Rb2CdF2Cl2 (P4/mmm)

This crystal was derived from K2CdF2I2 (P4/mmm; itself a randomly generated crystal) by replacing I by Cl, then replacing K by Rb.

How was it computed?
The geometry is from r2SCAN+D3(BJ) (VASP, 520 eV cutoff) under symmetry constraints. Single-point runs followed with the hybrid PBE0 (Quantum ESPRESSO). Values from rev-vdW-DF2 (VASP) follow a separate relaxation.

Computing times, on virtual CPUs of a shared Intel Xeon server
Method | k-points | One run
r2SCAN+D3(BJ) (VASP) | 6×6×3 | not given
rev-vdW-DF2 (VASP) | 6×6×3 | not given
r2SCAN (VASP) | 6×6×3 | not given
PBE0 (Quantum ESPRESSO) | 3×3×2 | 3 min on 12 CPUs
One run is the wall time to compute the 7-atom cell from scratch, at fixed geometry with those k-points, plus any analysis of its bands, orbitals and charges, which differs between methods.

A machine-learned potential finds that this structure, once disturbed, distorts and gains at least 41 meV per atom. The PBE0 k-mesh misses a band edge, which was reached by a step of 0.18 eV along the r2SCAN+D3(BJ) bands.

What does the calculation predict?
Method | Band gap (eV) | Formation energy (eV/atom) | Volume per atom (Å³) | Harmonic-mean electron mass (m_e)
r2SCAN+D3(BJ) | 4.08 | −2.364 | 26.36 | 0.489
PBE0 | 5.53 | n/a | n/a | n/a
rev-vdW-DF2 | 3.21 | n/a | 26.68 | n/a

In r2SCAN+D3(BJ) the gap is indirect; the valence edge is mainly Cl p; the conduction edge is mainly Cd s.

What is known of its stability?
At 0 K, the machine-learned potential PET-MAD-S 1.6+D3(BJ) finds almost no stiffness against one strain.

Where are the atoms?
The crystal is tetragonal (P4/mmm). Its primitive cell in POSCAR format:
Rb2CdF2Cl2
1.0
4.5565 0 0
0 4.5565 0
0 0 8.8864
F Rb Cd Cl
2 2 1 2
Direct
0 0.5 0.5
0.5 0 0.5
0.5 0.5 0.2784
0.5 0.5 0.7216
0 0 0.5
0 0 0.2121
0 0 0.7879